Relaxed structures: amorphous In53Zn36Mg11 oxide

A learned potential made each cell by melting and quenching, and DFT then relaxed it at 0 K.

A cell of the glass, with its volume free (In24Mg5O57Zn16), relaxed in r2SCAN+rVV10:
102
Lattice="10.9336 0 0 0 10.9336 0 0 0 10.9336" pbc="T T T"
In 3.852 3.391 0.352
O 7.715 2.689 0.512
O 6.037 7.914 0.688
Mg 0.984 2.317 0.931
Zn 8.044 7.952 0.856
O 7.248 10.699 0.868
Zn 10.299 5.196 1.012
O 8.381 5.891 1.017
O 10.226 0.931 1.077
O 2.985 6.84 1.146
O 3.257 10.192 1.232
O 5.458 4.656 1.339
Zn 2.08 8.628 1.324
In 5.395 9.828 1.27
O 4.863 1.813 1.453
O 2.238 3.909 1.548
In 4.975 6.609 2.045
In 8.717 0.026 2.308
O 8.792 8.812 2.436
O 1.545 1.443 2.614
O 0.185 5.848 2.618
In 3.449 0.747 2.834
In 5.961 3.015 2.917
In 2.223 5.44 2.939
Zn 7.777 5.719 2.949
O 1.336 8.85 3.076
In 10.476 7.804 3.261
O 4.861 9.875 3.303
O 7.242 1.232 3.472
O 6.399 7.013 3.474
O 3.59 6.806 3.742
O 9.941 0.637 3.845
O 7.824 3.915 3.762
Zn 1.294 2.74 3.879
O 8.982 6.597 4.225
O 4.648 1.851 4.282
O 5.253 4.494 4.289
Zn 7.781 8.236 4.301
Zn 10.206 5.157 4.429
In 3.165 8.764 4.411
In 8.817 2.19 4.539
In 0.591 10.538 4.643
O 2.698 10.822 4.637
In 5.889 0.149 4.72
O 10.593 3.356 4.655
O 2.349 4.103 4.69
O 10.046 9.019 4.919
Zn 5.061 6.379 5.19
O 0.584 6.256 5.363
O 7.192 9.63 5.418
Mg 4.09 3.425 5.474
Zn 6.871 4.405 5.455
O 1.645 8.866 5.993
O 4.399 8.121 6.109
O 0.886 0.963 6.346
O 6.77 6.123 6.283
In 10.745 7.841 6.441
Mg 2.935 0.59 6.516
Zn 10.877 2.61 6.523
In 1.914 5.288 6.543
O 8.991 2.288 6.583
O 3.945 5.234 6.645
O 4.929 10.875 6.637
Zn 5.946 9.106 6.793
O 6.186 3.27 6.968
O 3.559 2.368 7.254
Zn 5.413 1.503 7.639
In 2.924 8.505 7.593
O 0.85 3.839 7.768
O 10.226 9.305 7.9
Zn 7.85 2.73 7.996
In 7.69 6.458 8.025
O 9.752 6.569 8.016
Mg 0.387 10.932 7.958
O 1.541 6.915 8.104
O 2.336 10.501 8.209
In 4.979 4.522 8.27
O 7 8.557 8.371
O 7.136 0.984 8.678
Zn 2.358 2.836 8.703
In 8.378 10.168 8.785
O 8.35 4.382 8.966
In 10.43 4.744 9.082
O 9.971 0.659 9.293
O 6.113 5.993 9.39
O 3.721 8.027 9.442
O 3.191 4.554 9.539
In 10.731 7.929 9.463
Mg 5.614 7.999 9.706
O 5.453 3.104 9.81
In 2.488 6.425 10.069
O 5.082 10.529 10.146
In 2.989 10.698 10.148
O 2.356 1.832 10.385
O 9.13 8.915 10.439
O 0.349 6.182 10.468
Zn 9.349 2.047 10.637
O 1.134 9.219 10.595
In 6.3 1.308 10.668
In 7.07 4.571 10.787
O 10.606 3.563 10.864
Zn 10.572 10.407 10.899

A cell of the glass, with its volume free (In24Mg5O57Zn16), relaxed in r2SCAN+rVV10:
102
Lattice="10.8666 0 0 0 10.8666 0 0 0 10.8666" pbc="T T T"
O 0.016 0.994 0.103
O 2.404 2.606 0.149
O 2.461 6.495 0.057
O 10.783 8.77 0.114
O 2.794 10.167 0.185
In 9.305 4.36 0.281
In 6.121 3.311 0.52
O 5.183 7.357 0.493
Zn 8.974 1.166 0.831
In 3.729 1.086 0.915
O 7.267 5.104 1.033
Mg 4.143 5.772 1.003
O 10.172 6.14 1.201
In 0.974 10.207 1.284
Zn 0.981 2.326 1.429
O 7.64 7.875 1.491
O 5.572 10.61 1.519
O 10.317 3.301 1.831
In 9.706 8.221 1.924
O 9.726 10.406 2.05
O 4.942 2.427 2.075
In 5.646 8.652 2.092
O 2 0.912 2.404
O 7.798 1.709 2.477
Zn 10.826 4.913 2.676
O 3.646 8.427 2.749
O 0.86 8.461 2.718
O 3.716 5.441 2.855
In 7.577 6.157 2.88
Zn 2.317 6.99 2.926
Mg 5.959 0.939 3.062
Mg 4.475 3.673 3.462
In 9.061 0.462 3.741
O 6.25 4.686 3.654
O 9.057 4.865 3.763
O 6.113 7.598 3.871
O 9.041 7.551 3.873
In 7.782 3.229 3.975
O 1.042 5.812 3.952
O 4.403 0.142 4.262
Zn 2.432 0.622 4.252
Zn 4.97 6.085 4.392
O 7.228 10.447 4.435
Zn 0.491 8.76 4.581
In 3.909 8.982 4.74
O 6.043 2.284 4.792
Zn 7.559 8.517 4.771
O 9.025 2.029 5.148
In 10.034 6.102 5.174
O 10.154 10.249 5.153
O 3.532 3.606 5.255
O 3.428 6.978 5.383
O 2.082 9.792 5.364
O 1.295 1.565 5.645
In 2.214 5.182 5.65
In 5.845 0.457 5.866
Zn 10.561 2.646 6.04
Zn 5.392 3.537 6.122
O 0.225 7.635 6.191
O 0.321 4.481 6.281
O 5.548 5.479 6.313
Mg 8.741 10.305 6.506
Zn 2.797 2.284 6.587
O 7.975 8.502 6.603
O 4.982 9.23 6.632
In 0.709 10.622 6.736
O 8.858 5.83 6.88
O 4.394 1.239 7.178
In 4.318 6.95 7.345
O 7.249 0.271 7.454
O 2.63 5.72 7.747
Zn 1.429 7.376 7.714
Mg 9.48 7.791 7.723
In 7.068 5.297 7.766
O 6.454 3.239 7.89
O 10.052 9.851 7.915
O 9.988 2.475 8.045
In 3.691 10.354 8.12
In 10.24 4.811 8.196
In 6.681 9 8.151
O 1.834 0.367 8.339
O 2.757 3.02 8.371
O 2.964 8.355 8.414
O 5.977 6.922 8.627
In 8.023 1.835 8.687
Zn 4.68 2.586 8.736
O 10.845 6.772 8.804
In 0.988 1.995 9.393
O 8.408 5.266 9.433
O 8.233 8.242 9.373
O 5.172 9.676 9.479
In 2.584 4.612 9.717
Zn 9.562 9.717 9.806
O 0.421 4.132 9.89
O 8.156 0.175 10.132
O 5.277 1.63 10.285
O 4.628 4.52 10.433
In 7.175 6.826 10.518
In 3.569 8.356 10.464
O 8.049 2.733 10.633
Zn 6.324 10.836 10.611
Zn 0.499 6.902 10.653

A cell of the glass, with its volume free (In24Mg5O57Zn16), relaxed in r2SCAN+rVV10:
102
Lattice="10.9335 0 0 0 10.9335 0 0 0 10.9335" pbc="T T T"
O 10.238 0.207 0.099
O 4.196 3.578 0.139
O 9.4 5.335 0.209
In 2.29 7.576 0.313
O 7.792 9.458 0.318
O 0.018 8.422 0.415
Mg 4.034 10.353 0.392
O 4.29 7.013 0.59
Mg 2.633 2.309 0.818
O 6.665 4.52 0.772
O 9.234 2.738 1.165
Zn 10.802 4.201 1.182
O 2.713 9.315 1.306
Zn 9.361 8.844 1.499
In 7.946 5.938 1.66
O 1.317 0.954 1.758
Zn 7.664 1.672 1.784
Zn 10.309 1.13 1.916
Mg 5.244 3.491 1.871
Mg 0.923 9.853 1.854
Zn 6.636 9.432 2.03
O 4.945 10.437 2.195
O 6.693 7.508 2.312
O 3.561 2.556 2.605
In 4.651 6.889 2.632
O 9.575 7.112 2.569
O 2.599 6.112 2.726
O 10.103 10.138 2.741
O 7.473 0.05 2.908
O 6.539 2.591 3.14
O 0.479 4.391 3.102
O 4.914 4.918 3.231
Zn 3.442 9.414 3.167
Zn 2.235 1.27 3.335
In 0.671 6.622 3.275
O 1.431 8.579 3.35
Mg 5.72 0.783 3.482
In 2.862 4.258 3.739
O 7.991 5.085 3.654
O 9.704 1.74 3.751
Zn 8.435 3.142 3.891
Zn 0.12 2.923 4.388
O 4.486 8.101 4.354
In 8.953 10.69 4.395
In 8.797 6.874 4.545
O 2.626 10.69 4.499
In 6.193 4.331 4.714
O 2 2.519 4.917
O 7.982 8.772 5.096
O 10.836 7.106 5.224
In 1.196 9.192 5.263
O 5.535 0.151 5.379
O 4.861 2.771 5.595
O 2.801 5.051 5.748
In 3.558 1.121 5.799
O 7.758 3.368 5.789
In 5.953 9.045 5.753
Zn 3.661 6.836 5.897
O 10.442 10.115 6.009
O 8.226 0.563 6.265
O 10.55 2.865 6.338
O 5.538 5.474 6.32
O 8.602 6.28 6.544
In 6.602 1.754 6.603
Zn 1.408 3.776 6.574
O 2.136 8.004 6.676
Zn 0.643 6.804 7.127
O 4.83 7.908 7.072
In 9.109 8.722 7.108
In 9.272 4.307 7.184
In 10.017 0.989 7.313
In 4.296 4.029 7.305
O 3.283 0.015 7.432
In 6.824 6.316 7.709
O 7.176 8.496 7.748
O 0.396 5.022 7.859
O 2.536 2.986 7.993
O 5.544 2.491 8.22
In 3.505 9.034 8.163
O 7.775 4.546 8.544
O 10.428 7.78 8.494
O 0.71 0.629 8.642
O 9.22 10.262 8.593
Zn 2.581 1.155 8.801
O 3.739 5.421 8.81
O 9.227 2.181 9.07
In 1.902 4.531 9.42
O 2.064 8.805 9.552
In 0.161 9.65 9.568
O 4.884 9.675 9.713
O 6.576 6.601 9.76
In 6.56 8.616 9.776
Zn 5.086 2.061 10.03
Zn -0.001 1.817 10.104
In 8.351 0.37 10.153
Zn 10.413 6.729 10.191
In 8.148 3.634 10.364
O 3.468 1.068 10.495
In 5.037 5.401 10.48
O 1.073 3.191 10.85
O 1.186 5.917 10.783
O 6.898 1.688 10.861

A cell of the glass, with its volume free (In24Mg5O58Zn17), relaxed in r2SCAN+rVV10:
104
Lattice="10.9432 0 0 0 10.9432 0 0 0 10.9432" pbc="T T T"
O 0.984 4.831 0.212
In 8.811 1.611 0.261
Zn 2.531 8.635 0.304
In 6.553 10.257 0.435
O 4.149 2.895 0.54
In 10.33 9.357 0.464
Zn 0.471 3.047 0.56
O 8.541 8.371 0.743
O 4.713 0.233 1.145
In 4.898 6.928 1.118
Zn 2.248 5.737 1.249
O 1.779 1.754 1.329
O 6.61 3.775 1.504
In 8.427 4.736 1.489
O 7.287 1.051 1.594
O 1.205 9.441 1.594
O 9.885 0.164 1.674
Zn 5.615 2.027 1.775
O 9.746 3.082 1.827
O 3.815 8.467 2.018
O 6.635 6.374 2.103
Zn 3.015 3.207 2.196
O 6.632 9.412 2.33
O 3.882 5.337 2.391
In 0.956 0.32 2.609
In 7.986 7.785 2.747
O 1.383 6.585 2.765
Mg 5.651 4.659 2.997
In 4.76 10.104 2.963
O 9.149 5.871 3.095
In 8.042 10.885 3.184
O 4.682 2.826 3.31
In 2.128 8.416 3.327
O 1.59 3.807 3.548
Zn 0.04 5.385 3.501
Zn 9.994 2.603 3.701
O 2.89 10.515 3.771
O 8.982 9.159 3.92
In 2.745 5.432 4.311
O 5.902 0.238 4.401
O 0.56 1.365 4.375
O 8.79 1.221 4.601
O 0.788 9.363 4.705
O 6.266 5.162 4.861
Zn 8.216 5.324 4.864
O 3.41 7.337 4.876
O 6.443 8.382 4.94
In 5.022 2.008 5.13
Mg 1.923 2.616 5.227
O 9.416 3.806 5.199
O 0.777 5.874 5.34
Zn 5.35 6.933 5.324
Mg 8.193 8.561 5.631
In 10.306 0.163 5.693
O 3.604 4.062 5.737
O 9.048 6.837 5.797
In 0.012 7.776 5.849
Zn 5.796 9.932 5.92
In 2.464 10.324 5.866
O 3.319 1.359 6.135
Zn 8.283 2.474 6.162
Zn 10.743 4.584 6.472
O 9.628 9.39 6.641
O 6.379 2.417 6.653
O 1.041 3.155 6.925
In 5.73 4.53 6.941
Zn 3.165 7.354 6.911
O 4.09 9.411 6.85
O 0.977 0.131 7.155
O 1.538 8.343 7.152
O 4.935 6.523 7.287
O 9.289 1.268 7.403
Zn 2.615 4.208 7.491
O 7.68 4.72 7.616
O 6.705 10.374 7.579
Zn 8.65 6.372 7.653
Zn 3.666 1.898 8.017
O 10.249 5.284 8.219
O 2.357 5.918 8.27
In 0.238 1.759 8.393
In 8.712 10.044 8.408
Mg 6.758 1.338 8.489
O 4.449 3.799 8.509
O 8.304 7.975 8.611
In 1.162 9.58 8.736
In 4.893 9.762 8.755
O 4.912 0.901 9.179
O 2.137 1.866 9.233
Mg 8.816 4.078 9.171
Zn 4.11 6.083 9.159
In 0.684 6.066 9.545
O 10.481 10.556 9.607
O 7.389 2.775 9.768
O 2.95 9.93 9.827
O 7.797 0.142 9.966
O 10.161 2.689 9.988
O 0.615 8.049 10.173
O 5.714 5.863 10.294
In 7.468 7.154 10.279
O 5.755 8.611 10.338
In 5.693 3.762 10.395
O 8.702 5.49 10.567
In 3.271 1.066 10.769
O 3.183 6.836 10.822

A cell of the glass, with its volume free (In24Mg5O57Zn16), relaxed in r2SCAN+rVV10:
102
Lattice="10.8006 0 0 0 10.8006 0 0 0 10.8006" pbc="T T T"
O 1.432 3.258 0.038
O 0.927 8.672 0.346
In 5.352 0.293 0.625
O 2.89 6.313 0.668
O 9.045 9.505 0.843
Zn 2.6 1.857 1.141
In 1.072 5.086 1.065
Zn 9.937 7.715 1.104
O 10.101 1.264 1.211
O 6.938 1.654 1.242
In 2.878 8.655 1.187
Zn 4.307 4.911 1.432
Zn 6.087 7.44 1.454
In 0.233 10.251 1.554
O 2.264 0.006 1.797
Zn 8.275 4.733 1.857
Mg 8.275 0.32 2.018
O 3.891 3.051 1.999
O 10.127 4.252 2.139
O 4.612 8.084 2.431
O 7.232 6.287 2.504
O 5.091 0.238 2.654
Zn 10.429 2.4 2.802
In 5.628 2.228 2.98
O 9.981 7.136 2.961
O 1.814 5.222 3.07
O 1.978 8.358 3.128
O 7.111 3.681 3.44
O 4.498 5.223 3.363
O 7.555 9.646 3.396
O 1.426 2.039 3.526
O 8.846 1.391 3.585
O 10.709 10.128 3.635
In 3.245 6.844 3.708
Zn 10.713 5.233 3.772
In 2.894 3.553 3.886
In 8.151 7.65 3.91
In 5.5 9.411 3.93
In 2.024 10.628 4.102
In 6.331 5.427 4.373
In 0.291 8.138 4.517
O 4.432 2.357 4.757
O 10.191 3.616 4.931
In 8.181 2.734 4.991
O 6.136 7.604 5.008
O 3.873 9.956 5.017
In 8.864 10.624 5.012
O 8.25 5.998 5.365
O 0.421 6.228 5.435
Zn 0.782 2.339 5.511
O 9.184 8.637 5.54
O 3.394 6.96 5.762
O 1.418 9.178 5.835
O 7.166 0.953 5.876
Mg 3.992 0.834 6.016
O 2.025 0.948 6.029
O 2.187 3.899 6.034
O 5.498 4.737 6.183
O 10.058 1.015 6.383
In 9.845 5.032 6.532
Zn 2.008 5.849 6.54
Zn 4.081 3.491 6.57
Zn 5.207 6.653 6.667
Mg 3.226 8.761 6.725
O 8.309 3.545 6.866
In 8.209 7.546 7.104
In 0.689 10.522 7.298
Zn 6.735 4.281 7.65
O 4.676 10.144 7.63
O 4.362 1.861 7.662
In 6.3 0.853 7.786
Zn 9.356 2.179 7.786
O 7.42 9.239 7.951
O 6.832 6.188 8.064
O 9.713 6.492 8.091
O 4.339 7.468 8.207
O 10.506 3.795 8.309
O 2.111 9.304 8.396
O 3.538 4.19 8.497
O 1.704 6.145 8.467
O 10.175 9.338 8.509
In 1.692 3.39 8.584
O 1.336 1.284 8.87
O 6.582 2.75 8.869
In 3.231 0.155 9.031
In 0.619 7.793 9.136
In 5.672 8.791 9.08
O 9.083 1.36 9.486
Mg 4.757 3.05 9.481
Zn 9.597 5.14 9.544
In 3.574 6.046 9.471
In 8.602 10.035 9.618
O 6.589 10.771 9.776
Zn 6.83 5.797 10.003
Zn 0.047 1.789 10.328
Mg 7.73 2.506 10.432
O 3.95 1.536 10.458
O 5.146 4.88 10.516
O 6.731 7.673 10.546
O 4.183 9.506 10.564
O 8.148 4.462 10.683
O 10.585 6.31 10.74

A cell of the glass, with its volume free (In24Mg5O57Zn16), relaxed in r2SCAN+rVV10:
102
Lattice="10.8271 0 0 0 10.8271 0 0 0 10.8271" pbc="T T T"
In 2.536 6.387 0.125
Mg 10.136 1.198 0.154
In 9.212 9.025 0.208
O 0.616 7.409 0.316
In 8.299 4.402 0.351
Zn 5.804 1.677 0.497
Zn 1.513 9.077 0.696
O 5.573 10.544 0.718
O 0.039 10.265 0.827
O 4.095 2.236 1.323
O 6.94 2.974 1.362
Zn 5.308 6.781 1.391
Zn 4.011 9.597 1.388
O 3.069 7.892 1.637
O 1.724 5.158 1.691
O 7.069 5.729 1.658
O 8.28 10.576 1.74
Mg 10.719 6.384 1.889
Zn 3.152 3.881 2.02
O 10.134 1.728 2.129
O 9.684 4.664 2.091
O 9.513 8.097 2.075
Zn 6.563 10.034 2.359
Zn 7.786 7.383 2.477
Zn 0.319 3.333 2.562
O 4.333 5.375 2.552
O 5.948 8.211 2.573
In 8.097 1.704 2.699
In 10.12 10.351 2.801
In 6.122 4.312 2.949
O 2.169 2.508 3.088
Mg 2.516 6.508 3.104
In 4.18 1.431 3.328
O 3.621 10.227 3.444
O 6.234 0.857 3.461
O 0.6 6.367 3.844
O 7.643 3.271 4.057
Zn 4.73 8.488 4.109
O 0.621 9.489 4.144
In 8.998 4.829 4.16
O 8.586 6.876 4.207
O 4.81 3.24 4.277
O 8.949 0.508 4.419
O 10.619 3.48 4.688
O 3.519 7.095 4.667
Zn 1.893 2.897 4.92
In 10.462 7.81 4.922
In 2.234 10.393 5.065
Zn 6.299 2.094 5.187
O 6.352 5.53 5.239
O 6.217 8.974 5.319
Mg 10.095 1.696 5.447
In 4.319 5.173 5.408
Zn 7.747 10.314 5.522
O 1.267 1.261 5.736
O 2.356 4.492 5.812
In 7.411 7.321 5.881
O 4.808 0.917 5.973
O 9.041 8.785 6.098
In 0.25 4.937 6.243
O 8.961 5.223 6.355
Zn 2.544 7.466 6.369
O 3.163 9.317 6.53
Zn 5.242 9.98 6.691
O 0.674 6.958 6.781
O 7.08 2.579 6.939
O 4.794 3.952 7.242
In 7.004 4.641 7.222
O 9.733 1.243 7.311
O 3.751 6.261 7.301
O 7.337 10.505 7.494
O 0.755 3.539 7.727
In 4.901 1.959 7.792
O 6.771 6.78 7.822
In 0.947 1.43 7.947
In 9.501 9.934 7.859
In 2.803 4.439 8.031
O 0.763 10.165 8.161
O 3.058 1.077 8.423
In 8.113 1.773 8.587
O 4.948 9.346 8.575
In 4.845 7.284 8.699
In 2.774 9.786 8.68
In 0.414 7.04 9.012
O 9.56 8.212 9.038
O 2.562 7.801 9.23
Zn 8.099 6.792 9.32
O 6.13 1.399 9.418
O 7.01 4.534 9.407
O 1.523 5.274 9.464
Mg 10.822 3.912 9.583
O 3.716 3.376 9.666
In 6.616 10.067 9.667
O 9.581 5.573 9.842
O 8.753 10.822 9.791
Zn 5.265 4.355 9.962
O 0.876 2.088 10.093
O 9.189 2.777 10.105
O 4.632 6.18 10.473
O 7.251 8.206 10.49
In 2.819 1.645 10.556
O 2.818 10.376 10.816
